Relaxed structures: AuHf on amorphous Al2O3

The learned potential PET-MAD made the oxide and the electrode by melting and quenching. DFT then relaxed the atoms toward forces of 0.1 eV/Å.

A periodic stack of oxide and electrode (Al58Au31Hf31O87), relaxed in r2SCAN:
207
Lattice="10.5 0 0 0 10.5 0 0 0 26.7289" pbc="T T T"
Al 7.011 4.346 0.022
O 10.022 10.075 0.09
O 7.501 8.49 0.215
Al 9.966 3.319 0.573
O 1.71 5.877 0.649
O 6.862 5.901 0.833
Al 0.073 6.301 0.821
O 9.085 1.846 1.202
O 4.367 1.604 1.284
O 1.246 3.134 1.27
O 3.945 4.419 1.285
O 6.508 3.307 1.358
Al 7.318 1.74 1.528
O 2.315 9.405 1.486
O 9.829 4.854 1.587
Al 4.862 10.295 1.584
O 6.614 0.128 1.687
Al 9.899 0.334 1.689
Al 7.192 8.943 1.939
Al 4.875 3.11 2.032
Al 2.636 5.366 2.013
O 5.412 8.469 1.956
O 0.078 7.63 2.096
O 0.82 0.939 2.427
Al 6.951 5.884 2.598
Al 1.687 8.194 2.578
O 8.812 9.766 2.711
O 2.939 6.994 2.76
O 7.758 7.457 2.874
Al 2.324 0.183 3.035
Al 1.319 2.728 3.01
Al 4.59 7.479 3.187
O 4.085 10.375 3.183
Al 9.574 4.641 3.343
O 7.635 1.856 3.39
O 7.834 4.568 3.374
O 5.381 5.914 3.362
O 2.078 4.463 3.462
Al 9.393 7.715 3.477
O 5.314 3.209 3.726
O 2.489 1.752 3.916
O 10.334 3.165 3.936
O 1.525 9.332 3.965
Al 8.097 0.315 4.132
O 9.866 6.117 4.156
Al 7.11 3.27 4.407
O 4.563 8.348 4.726
Al 4.922 10.089 4.73
O 6.637 10.151 4.697
Al 4.791 4.57 4.774
O 9.716 0.531 4.916
O 9.843 8.31 5.09
Al 2.273 4.887 5.275
O 3.732 5.915 5.331
Al 0.376 9.705 5.353
Al 9.999 2.221 5.46
Al 2.869 1.912 5.641
O 3.449 3.565 5.644
O 6.356 4.539 5.554
O 8.332 2.834 5.792
O 3.79 0.337 5.926
Al 10.143 6.648 5.933
Al 4.318 7.336 6.128
O 1.142 2.216 6.219
O 1.063 5.666 6.16
Al 6.973 5.661 6.739
O 8.698 5.959 6.712
O 5.937 7.13 6.803
O 1.35 10.164 6.754
O 3.158 8.048 7.229
Al 3.046 9.89 7.42
Hf 8.03 2.67 7.854
Hf 0.797 1.315 8.107
Au 5.254 2.371 8.076
Au 8.717 0.074 8.209
Au 10.375 8.28 8.155
Hf 9.209 5.933 8.832
Au 6.332 4.771 8.899
Hf 2.166 6.991 8.927
Hf 6.117 7.671 8.859
Au 2.449 4.196 9.239
Au 3.198 1.158 9.445
Au 10.226 3.452 9.512
Hf 6.167 0.404 9.754
Au 3.953 9.077 9.996
Hf 8.489 8.708 10.233
Au 4.353 6.185 10.544
Au 1.094 9.811 10.499
Hf 9.341 1.128 10.699
Au 7.372 2.999 10.777
Hf 4.583 3.278 11.037
Au 0.201 7.016 11.107
Hf 7.307 5.906 11.26
Hf 1.67 1.995 11.727
Hf 5.888 8.359 11.832
Hf 2.127 4.928 12.016
Hf 9.647 4.502 12.185
Hf 2.608 8.032 12.319
Au 7.409 0.167 12.443
Hf 4.34 0.364 12.586
Au 8.484 7.843 12.967
Hf 0.044 9.708 13.056
Hf 5.137 5.479 13.243
Au 9.603 1.814 13.432
Hf 6.88 2.827 13.485
Hf 3.755 3.018 13.896
Hf 0.314 6.707 14.01
Au 4.69 8.098 14.316
Au 1.963 0.768 14.353
Hf 0.874 3.713 14.604
Au 2.812 5.954 14.66
Hf 7.705 5.963 14.787
Hf 7.039 9.437 14.843
Au 5.457 1.174 15.256
Hf 2.223 8.758 15.494
Au 8.83 3.427 15.613
Au 9.617 8.615 15.573
Au 5.907 3.988 15.911
Hf 10.199 0.889 16.029
Au 3.107 3.859 16.628
Hf 4.867 6.445 16.611
Au 9.936 5.952 16.708
Au 5.004 9.41 16.84
Hf 3.102 1.163 16.909
Au 7.406 7.495 17.249
Au 2.11 6.326 17.521
Au 8.307 10.26 17.671
Au 6.478 1.869 17.859
Hf 7.688 4.649 17.878
Hf 0.603 3.729 18.008
Hf 10.32 8.278 18.225
Au 2.557 9.021 18.169
Au 0.815 0.744 18.395
O 9.328 3.911 18.993
Al 7.72 8.225 19.643
Al 2.566 5.47 19.775
O 1.76 3.812 19.853
O 7.034 4.746 20.074
Al 6.869 1.134 20.223
O 9.491 7.829 20.157
O 6.907 9.767 20.271
O 6.334 7.324 20.494
O 3.827 8.68 20.516
Al 8.56 4.01 20.555
O 1.613 6.694 20.83
O 8.243 2.293 20.929
O 4.005 5.343 20.947
Al 5.791 5.697 20.901
Al 5.486 8.881 20.87
O 0.665 1.46 21.241
Al 1.856 2.812 21.284
Al 10.386 6.857 21.331
O 9.709 5.159 21.422
O 5.683 1.263 21.513
Al 2.772 7.858 21.584
Al 9.508 1.561 21.885
O 2.898 1.584 22.11
O 9.138 10.438 22.171
O 1.772 9.132 22.301
Al 1.587 0.377 22.35
O 1.815 4.208 22.479
O 5.652 8.77 22.608
Al 4.557 1.826 22.654
O 6.087 5.655 22.743
Al 0.102 4.534 22.839
Al 3.396 5.079 22.873
O 8.116 7.688 22.905
O 9.96 2.887 22.99
O 4.58 3.571 23.039
O 3.39 6.969 23.001
O 0.174 7.144 23.126
Al 8.431 9.391 23.268
Al 6.458 7.284 23.451
Al 6.066 4.171 23.796
O 7.351 2.969 23.898
Al 0.893 8.721 23.87
O 0.868 0.13 23.959
Al 5.452 9.725 24.072
O 4.717 0.851 24.2
O 9.605 5.014 24.192
O 7.146 10.19 24.223
Al 9.132 6.748 24.322
Al 9.144 3.251 24.604
O 9.588 8.864 24.564
O 3.231 5.319 24.687
Al 7.314 1.365 24.781
O 5.288 8.108 24.838
O 9.028 1.397 24.936
Al 3.589 7.123 24.88
O 7.339 6.632 24.958
O 2.248 8.451 25.19
Al 0.118 0.82 25.432
O 5.748 4.376 25.526
O 0.355 2.768 25.727
O 3.528 2.896 25.895
Al 4.645 1.445 26.119
O 6.416 1.581 26.229
O 8.575 3.807 26.246
Al 4.072 4.742 26.157
O 9.781 7.014 26.172
O 1.785 0.753 26.262
Al 6.24 7.166 26.338
Al 9.125 8.658 26.277
O 4.486 6.55 26.415
Al 1.954 2.493 26.515
Al 2.585 9.694 26.492
O 4.3 10.153 26.54

A periodic stack of oxide and electrode (Al58Au31Hf31O87), relaxed in r2SCAN:
207
Lattice="10.5 0 0 0 10.5 0 0 0 27.3944" pbc="T T T"
O 1.219 2.202 0.089
O 5.891 3.436 0.244
Al 0.16 0.652 0.319
Al 5.581 1.715 0.433
O 8.739 4.782 0.393
O 3.83 1.312 0.485
O 5.943 5.898 0.509
O 3.403 4.239 0.561
Al 2.671 5.833 0.611
Al 3.384 10.079 0.701
Al 2.697 2.641 0.834
O 0.963 6.225 0.939
O 1.572 9.914 0.854
Al 7.044 4.589 1.057
Al 0.867 8.165 1.058
Al 5.483 7.59 1.159
O 9.582 8.192 1.424
Al 9.934 5.457 1.536
O 3.73 6.984 1.526
O 4.784 9.425 1.623
O 10.021 1.237 1.927
O 5.978 1.34 2.12
O 2.221 2.579 2.559
O 8.734 6.217 2.582
O 6.464 7.65 2.625
O 0.067 4.258 2.673
O 7.895 9.841 2.672
Al 6.11 10.079 2.692
Al 0.425 2.51 2.808
O 7.044 4.11 2.768
O 1.614 8.035 2.783
Al 8.328 8.043 2.869
Al 3.039 6.953 3.159
Al 9.075 0.587 3.399
Al 6.236 2.605 3.357
O 2.551 5.304 3.359
Al 2.926 3.648 3.828
Al 7.867 5.418 3.937
O 7.606 1.698 4.098
O 4.569 2.913 4.163
O 10.338 1.744 4.293
Al 0.782 8.454 4.287
O 5.764 9.553 4.314
O 9.902 9.572 4.285
Al 0.5 5.065 4.355
O 4.118 7.472 4.454
Al 6.021 7.614 4.47
O 7.993 7.475 4.556
O 6.29 5.703 4.806
O 9.271 4.823 4.892
O 1.48 3.67 4.962
O 0.678 6.785 4.97
O 1.921 9.208 5.384
Al 0.762 2.148 5.805
Al 3.332 8.23 5.834
Al 7.407 1.713 5.883
O 2.656 1.638 6.023
Al 5.803 9.919 6.045
O 5.691 1.236 6.144
Al 4.332 2.41 6.055
Al 9.624 9.883 6.12
O 8.034 0.11 6.233
O 7.487 3.416 6.281
O 6.357 8.19 6.315
Al 6.301 4.777 6.373
Al 7.977 7.422 6.361
O 0.416 0.483 6.614
O 4.779 3.988 6.649
O 4.079 9.648 6.561
Al 9.047 4.395 6.654
O 9.6 8.168 6.661
Al 2.27 0.001 6.76
Al 0.581 6.983 6.935
O 2.503 7.122 6.932
O 9.983 2.818 6.969
O 7.769 5.775 6.997
O 0.062 5.293 7.223
Hf 9.722 1.757 8.766
Au 3.403 2.953 8.858
Hf 2.954 7.508 8.87
Au 5.646 8.227 8.995
Hf 0.724 4.756 9.131
Au 1.784 10.085 9.225
Hf 4.433 0.261 9.552
Au 6.882 2.308 9.614
Au 0.228 7.433 9.556
Au 7.898 10.174 9.618
Au 6.309 5.152 10.325
Hf 8.12 7.48 10.332
Au 3.07 5.345 10.556
Hf 1.492 2.027 10.668
Hf 8.919 3.921 10.955
Hf 10.197 9.851 11.208
Hf 4.423 2.845 11.328
Au 2.18 7.986 11.43
Hf 5.194 7.998 11.622
Hf 6.403 0.297 11.926
Au 1.045 4.263 12.282
Hf 3.281 10.338 12.268
Hf 10.215 6.671 12.393
Au 9.083 1.333 12.644
Hf 7.38 5.951 12.733
Au 6.848 3.156 12.823
Au 4.739 5.285 12.803
Au 1.542 1.653 13.475
Hf 8.22 8.901 13.638
Au 0.86 9.217 13.639
Hf 2.922 7.061 13.842
Au 4.659 1.556 13.872
Hf 9.341 3.786 14.216
Hf 3.066 3.889 14.432
Hf 5.218 9.239 14.431
Hf 7.209 1.185 14.903
Au 0.864 5.55 14.957
Au 8.573 6.343 15.103
Hf 10.211 0.529 15.357
Hf 5.57 6.109 15.518
Au 2.76 8.864 15.889
Au 1.003 2.9 15.987
Au 5.28 3.139 15.973
Hf 0.094 8.006 16.062
Hf 3.238 1.019 16.232
Au 7.177 8.505 16.316
Au 7.556 4.39 16.782
Hf 2.666 6.089 17.026
Au 8.899 2.094 17.213
Au 6.063 0.452 17.269
Hf 10.23 4.794 17.535
Hf 4.647 8.606 17.807
Au 2.993 3.429 18.006
Au 5.083 5.246 18.087
Hf 8.703 9.975 18.108
Au 1.294 9.64 18.271
Hf 7.531 6.668 18.423
Hf 0.829 1.72 18.542
Au 10.266 7.254 18.638
Hf 6.029 2.686 18.799
Au 3.689 0.804 18.856
O 4.046 7.989 19.556
Au 8.401 4.306 19.662
O 8.491 0.041 19.926
O 6.753 7.055 20.384
O 0.249 1.814 20.501
Al 0.557 6.175 20.696
Al 1.607 8.947 20.745
Al 4.974 7.17 20.751
O 5.789 2.616 20.872
Al 9.744 0.433 21.015
Al 6.081 4.452 20.99
O 1.592 4.765 20.992
O 4.535 5.454 21.157
O 10.455 9.363 21.407
Al 0.733 3.255 21.46
Al 7.909 6.428 21.633
O 1.69 7.323 21.676
O 2.383 2.636 21.84
Al 3.226 4.316 21.784
O 9.682 6.603 21.903
O 2.52 9.896 21.998
O 5.019 8.372 22.104
O 6.626 0.313 22.44
Al 5.446 1.851 22.512
O 6.883 5.221 22.517
Al 9.662 8.292 22.535
O 7.886 8.11 22.63
O 9.434 0.897 22.681
Al 2.506 1.092 22.662
O 10.221 3.79 22.723
O 4.536 3.411 22.874
Al 6.466 9.099 22.881
Al 3.882 9.334 23.119
O 4.171 0.712 23.175
Al 7.854 1.169 23.332
Al 2.024 6.714 23.3
O 2.877 5.2 23.386
O 6.854 2.575 23.579
O 1.298 1.206 23.912
Al 6.804 4.299 24.046
Al 10.115 4.723 24.118
O 2.932 8.047 24.126
O 10.354 8.939 24.064
Al 10.259 0.263 24.26
O 0.529 6.322 24.297
Al 3.8 4.009 24.359
O 5.552 9.164 24.423
O 8.357 0.312 24.759
O 8.382 4.659 24.829
O 5.343 4.565 25.162
O 2.865 3.014 25.388
Al 0.022 7.704 25.352
O 0.105 3.706 25.521
Al 1.267 2.265 25.567
O 0.176 0.789 25.918
Al 2.992 7.848 25.884
Al 5.663 9.45 26.136
O 9.074 7.496 26.186
Al 9.019 3.828 26.306
Al 8.05 0.801 26.387
O 3.507 6.237 26.442
O 1.341 8.009 26.525
O 3.928 9.176 26.602
O 6.255 0.563 26.653
O 8.284 2.405 26.816
Al 4.867 4.842 26.895
O 6.63 8.444 27.29
Al 8.476 8.536 27.391
O 8.976 10.214 27.379

A periodic stack of oxide and electrode (Al58Au31Hf31O87), relaxed in r2SCAN:
207
Lattice="10.5 0 0 0 10.5 0 0 0 27.3421" pbc="T T T"
O 4.772 2.231 0.18
O 6.939 3.914 0.183
O 10.413 7.316 0.242
Al 5.252 3.933 0.475
Al 5.966 8.391 0.521
O 0.539 1.615 0.722
O 6.013 10.126 0.677
Al 2.537 5.373 0.843
O 7.742 8.024 0.817
Al 0.702 3.389 0.948
O 4.14 8.291 0.973
Al 5.806 1.181 1.313
O 0.764 9.517 1.362
Al 7.943 3.56 1.534
O 2.333 3.72 1.669
O 9.7 3.856 1.813
O 7.448 1.826 1.945
O 1.856 6.604 1.982
Al 0.473 7.798 1.99
Al 0.893 0.6 2.162
O 4.917 4.129 2.247
O 6.018 7.17 2.422
O 9.466 6.928 2.64
Al 7.837 7.745 2.639
Al 3.507 2.898 2.737
O 7.618 4.903 2.667
Al 4.333 7.851 2.67
O 4.788 1.51 2.753
O 2.356 1.168 2.898
Al 5.937 5.385 2.985
Al 8.244 0.722 3.107
O 10.016 0.723 3.214
Al 9.477 5.178 3.214
O 7.79 9.505 3.155
O 3.768 6.492 3.647
Al 3.741 0.437 3.695
O 0.74 5.038 3.779
Al 1.916 6.445 3.828
O 4.193 9.217 3.815
O 1.054 8.044 3.922
O 3.049 3.391 4.43
O 7.735 7.412 4.609
O 5.875 5.44 4.715
O 8.163 1.188 4.834
O 8.826 4.863 4.942
Al 7.815 9.149 4.945
Al 10.103 0.863 5.039
Al 1.399 3.899 4.996
O 0.152 2.589 5.1
O 3.851 0.963 5.35
Al 4.217 5.934 5.435
Al 7.438 5.872 5.421
Al 0.534 8.833 5.449
O 9.441 9.592 5.419
O 1.172 0.032 5.64
O 2.367 6.06 5.562
Al 4.747 9.044 5.57
O 6.337 9.707 5.628
Al 4.069 2.739 5.858
O 5.899 2.704 6.1
Al 9.586 3.694 6.078
O 4.777 7.396 6.305
Al 7.314 1.634 6.377
O 4.278 4.489 6.492
O 0.587 4.561 6.519
Al 2.579 0.485 6.718
O 3.427 9.381 6.704
O 0.497 7.753 6.868
O 8.577 2.677 6.983
Al 1.33 6.111 7.045
O 2.786 2.312 7.101
O 7.169 5.436 7.138
Al 5.809 4.165 7.332
Au 6.589 9.925 8.141
Hf 4.021 8.082 8.211
Au 5.983 2.074 8.799
Hf 0.186 8.414 8.92
Au 9.836 0.582 9.148
Hf 2.822 2.665 9.123
Hf 7.509 5.702 9.198
Au 10.257 4.987 9.279
Au 2.076 10.466 9.325
Au 4.706 5.512 9.418
Au 2.129 6.476 9.355
Au 8.374 3.1 10.101
Hf 4.625 0.138 10.168
Hf 7.538 0.294 10.534
Au 5.559 8.134 10.619
Au 8.357 7.929 10.662
Au 0.524 2.652 11.009
Hf 5.486 3.38 10.98
Au 2.715 4.486 11.315
Hf 2.489 8.585 11.369
Hf 0.034 6.454 11.529
Hf 10.41 10.221 11.754
Au 7.457 5.182 11.947
Hf 2.783 1.202 12.028
Hf 4.698 6.189 12.389
Au 5.88 1.468 12.743
Hf 8.543 2.591 12.818
Au 7.899 9.997 13.213
Hf 4.83 9.449 13.365
Hf 1.334 4.213 13.612
Au 2.412 6.921 13.58
Hf 7.341 7.345 13.609
Au 0.622 1.691 13.834
Au 10.207 8.14 13.802
Au 9.384 5.383 13.998
Hf 1.978 9.787 14.332
Hf 6.191 4.25 14.552
Hf 3.837 1.869 14.655
Hf 6.764 1.385 15.437
Hf 9.523 0.085 15.458
Au 3.259 4.643 15.502
Hf 4.704 7.086 15.458
Hf 9.18 3.273 15.706
Au 6.67 9.087 15.819
Hf 0.751 6.548 15.878
Au 7.443 6.174 16.096
Hf 1.424 1.971 16.558
Hf 3.938 10.087 16.657
Au 1.049 9.554 17.087
Hf 4.658 2.729 17.29
Au 2.936 7.505 17.692
Au 7.243 3.663 17.757
Au 10.134 4.737 17.841
Au 5.1 5.502 17.827
Au 8.69 9.264 17.891
Au 6.391 0.62 18.067
Hf 9.146 1.543 18.213
Hf 2.349 4.736 18.154
Au 2.811 1.157 18.681
Hf 5.736 8.383 18.718
Au 8.002 6.643 18.767
Hf 0.168 7.458 18.771
O 9.098 2.327 20.198
Al 7.649 3.477 20.207
O 2.331 4.86 20.27
O 4.379 7.635 20.364
Al 2.896 6.621 20.452
O 1.396 7.704 20.465
O 5.888 9.736 20.528
O 6.31 2.385 20.944
O 1.169 2.105 21.212
Al 8.956 6.403 21.159
O 3.02 9.969 21.341
Al 6.582 0.646 21.377
Al 4.572 9.02 21.449
O 0.043 10.189 21.387
Al 9.948 1.485 21.543
O 3.592 2.547 21.537
Al 2.109 3.599 21.504
O 7.968 4.849 21.466
Al 1.44 9.136 21.466
O 8.258 0.488 21.85
Al 2.574 1.118 21.812
O 8.456 7.898 21.955
Al 5.16 3.154 22.121
O 5.285 4.92 22.208
Al 9.063 9.462 22.227
O 2.888 6.419 22.319
O 10.245 6.132 22.534
O 5.657 0.43 22.927
Al 7.019 4.861 23
O 4.792 8.293 23.045
Al 4.619 6.389 23.101
Al 1.327 6.768 23.129
O 1.302 8.54 23.131
O 9.998 2.265 23.249
O 6.904 3.047 23.261
O 1.931 3.7 23.329
O 1.916 0.708 23.417
O 6.426 6.332 23.835
O 4.653 2.913 23.9
O 9.539 9.748 23.921
Al 8.496 2.773 24.004
Al 5.923 1.665 24.241
O 8.566 4.572 24.222
Al 9.534 6.022 24.208
Al 1.192 2.139 24.26
Al 0.835 9.904 24.323
Al 5.116 9.522 24.419
Al 3.323 3.887 24.471
O 3.894 5.611 24.643
O 0.712 6.243 24.77
O 7.681 1.416 24.919
O 6.885 9.159 24.906
Al 6.964 7.374 25.115
Al 8.355 10.276 25.146
O 4.847 0.626 25.271
O 0.436 0.982 25.386
O 8.691 7.133 25.429
O 4.08 8.49 25.527
O 2.606 2.647 25.55
O 1.266 9.101 25.874
Al 4.197 6.622 26.134
Al 3.656 1.391 26.362
Al 0.919 6.441 26.482
O 5.914 7.105 26.517
O 9.246 9.845 26.621
O 2.545 6.971 26.837
Al 2.884 8.879 26.802
Al 0.643 0.056 26.919
Al 9.025 8.134 26.985
O 2.693 0.151 27.122
O 1.066 4.809 27.205
O 4.107 5.151 27.289

A periodic stack of oxide and electrode (Al58Au31Hf31O87), relaxed in r2SCAN:
207
Lattice="10.5 0 0 0 10.5 0 0 0 27.9651" pbc="T T T"
O 7.809 10.016 -0.002
O 4.519 3.179 0.237
Al 3.658 1.632 0.344
O 4.928 0.163 0.525
Al 9.326 5.648 0.513
Al 9.683 9.925 0.488
O 5.612 7.786 0.565
O 1.1 9.866 0.632
Al 2.23 5.899 0.738
Al 6.137 3.52 0.833
O 8.78 3.907 0.772
Al 4.152 8.914 0.797
Al 6.623 0.313 1.015
O 9.783 1.126 0.962
O 7.027 2.033 1.106
O 0.487 5.561 1.104
O 8.114 6.67 1.094
O 2.792 7.501 1.266
Al 1.116 1.117 1.449
Al 6.525 6.657 1.679
Al 8.867 2.394 1.793
O 5.716 5.035 1.793
O 9.487 8.977 1.99
O 3.058 1.584 2.081
O 2.571 4.874 2.225
O 0.417 2.742 2.491
Al 0.802 4.494 2.609
O 4.001 9.261 2.569
O 6.792 9.942 2.592
Al 4.22 5.021 2.854
Al 3.027 7.851 2.992
Al 8.047 8.721 3.022
O 0.842 0.287 3.151
O 6.877 7.384 3.272
Al 0.187 9.162 3.325
O 8.257 2.203 3.382
O 4.263 6.665 3.462
Al 3.739 2.149 3.603
Al 5.277 9.899 3.653
O 5.202 1.142 3.913
O 1.524 8.069 3.928
O 4.559 3.725 3.954
O 10.356 4.929 3.961
Al 0.715 1.813 4.059
Al 6.992 1.613 4.411
O 9.256 8.686 4.352
O 2.262 2.604 4.549
Al 5.618 7.194 4.558
O 5.183 8.794 4.959
O 7.615 0.236 5.268
O 2.339 5.724 5.383
O 5.92 5.729 5.423
O 10.486 1.336 5.534
O 6.624 2.802 5.618
Al 1.453 7.18 5.596
Al 5.332 4.024 5.676
Al 9.931 4.994 5.655
Al 2.298 4.031 5.784
O 10.252 6.76 5.984
Al 9.067 8.073 6.003
Al 9.012 0.58 6.182
O 0.617 3.819 6.376
O 8.389 4.732 6.497
O 3.811 3.619 6.591
O 7.504 7.601 6.619
O 1.761 8.425 6.854
O 9.566 9.506 6.907
Al 6.966 5.839 6.969
Al 7.531 3.159 7.21
O 8.934 2.018 7.268
Al 0.226 2.284 7.253
O 6.059 4.288 7.392
O 0.942 0.723 7.857
Al 0.556 9.459 7.888
Hf 6.628 8.52 8.373
Hf 3.042 8.185 8.502
Hf 4.439 3.605 8.637
Au 4.939 6.396 8.871
Au 6.462 1.78 9.155
Au 1.755 3.681 9.217
Au 4.617 10.235 9.276
Au 7.811 5.977 9.494
Au 0.588 6.165 9.531
Hf 2.049 0.963 9.552
Au 9.576 3.697 10.154
Au 0.884 8.85 10.281
Au 8.453 8.55 10.484
Au 9.306 0.746 10.84
Hf 6.819 3.814 10.939
Hf 2.956 6.138 10.888
Au 4.319 1.77 11.349
Hf 6 7.147 11.302
Hf 6.679 10.493 11.5
Hf 3.566 9.248 11.581
Hf 9.355 5.915 11.875
Hf 1.403 3.718 11.992
Au 1.498 0.869 12.194
Au 4.587 4.493 12.384
Hf 9.013 2.678 12.761
Au 1.299 7.093 12.869
Hf 10.088 9.39 12.858
Au 7.382 8.201 13.255
Au 6.218 2.269 13.538
Hf 7.081 5.086 13.739
Hf 3.202 2.174 13.955
Hf 4.379 7.167 14.006
Au 2.517 9.43 14.15
Au 2.598 4.909 14.328
Au 8.069 0.182 14.369
Hf 10.241 4.653 14.609
Hf 5.334 10.086 14.572
Au 9.491 7.279 14.749
Au 0.266 1.623 14.804
Hf 8.094 2.447 15.811
Hf 1.609 7.358 15.766
Hf 6.922 7.745 15.934
Au 4.738 2.08 16.168
Hf 4.946 5.032 16.18
Hf 9.937 9.74 16.307
Au 7.841 5.093 16.376
Hf 2.534 0.212 16.483
Hf 1.659 3.452 16.546
Hf 4.249 8.12 16.99
Hf 6.201 0.174 17.64
Hf 9.857 6.455 17.682
Au 1.982 5.755 17.965
Au 8.829 0.986 18.143
Au 6.467 3.248 18.058
Au 1.135 1.444 18.444
Au 8.3 8.652 18.406
Hf 1.28 8.77 18.536
Hf 3.754 2.872 18.784
Au 4.507 5.697 18.86
Au 3.702 0.058 19.018
Hf 7.084 6.11 19.126
O 9.005 5.281 19.25
Au 5.583 8.56 19.398
Al 10.021 7.57 20.516
Al 9.78 4.508 20.601
O 0.789 8.865 20.657
O 3.264 3.319 20.763
O 0.139 2.941 20.949
Al 4.373 4.759 21.183
O 0.19 5.897 21.244
O 7.071 6.135 21.191
Al 1.815 2.692 21.59
O 8.448 3.849 21.674
O 8.751 8.136 21.665
O 8.478 0.739 21.835
Al 9.24 2.252 21.906
O 3.363 6.008 21.97
O 1.877 1 22.137
Al 1.288 9.751 22.075
Al 1.629 5.732 22.28
Al 7.22 4.87 22.408
Al 7.168 7.488 22.405
O 5.578 4.171 22.516
O 2.976 9.348 22.488
Al 8.709 9.692 22.539
O 5.356 7.817 22.625
O 1.717 4.001 22.848
Al 3.51 7.623 22.914
Al 3.456 0.531 22.991
O 1.615 7.249 23.197
O 10.412 9.818 23.215
O 3.744 2.256 23.395
O 7.301 9.013 23.476
O 9.668 2.378 23.616
O 7.671 6.081 23.675
Al 5.295 2.988 23.886
Al 5.576 8.873 24.069
O 4.607 10.397 24.221
O 6.806 2.313 24.307
Al 2.753 3.793 24.373
O 10.25 5.265 24.549
Al 8.363 1.731 24.685
O 3.966 7.878 24.672
Al 10.382 3.528 24.761
O 2.433 5.503 24.832
Al 0.941 6.663 24.767
O 9.976 7.751 24.779
Al 10.281 9.544 24.996
O 8.68 0.043 25.149
Al 8.782 6.452 25.122
O 4.386 3.8 25.204
O 1.467 2.845 25.257
O 1.31 10.338 25.688
O 9.087 2.852 25.921
Al 3.342 6.649 25.891
O 5.925 9.212 25.996
Al 4.346 10.146 26.012
O 7.699 7.587 26.124
Al 1.904 1.446 26.242
O 5.108 6.224 26.28
O 1.662 7.424 26.297
Al 8.023 9.338 26.346
O 3.655 1.195 26.436
O 9.018 5.477 26.725
Al 4.708 4.492 26.812
Al 6.08 7.54 26.79
O 9.894 9.162 26.847
Al 8.257 3.917 26.997
Al 1.53 9.06 27.059
O 3.393 9.1 27.147
O 6.54 4.134 27.178
O 3.161 5.38 27.356
O 1.83 1.855 27.937
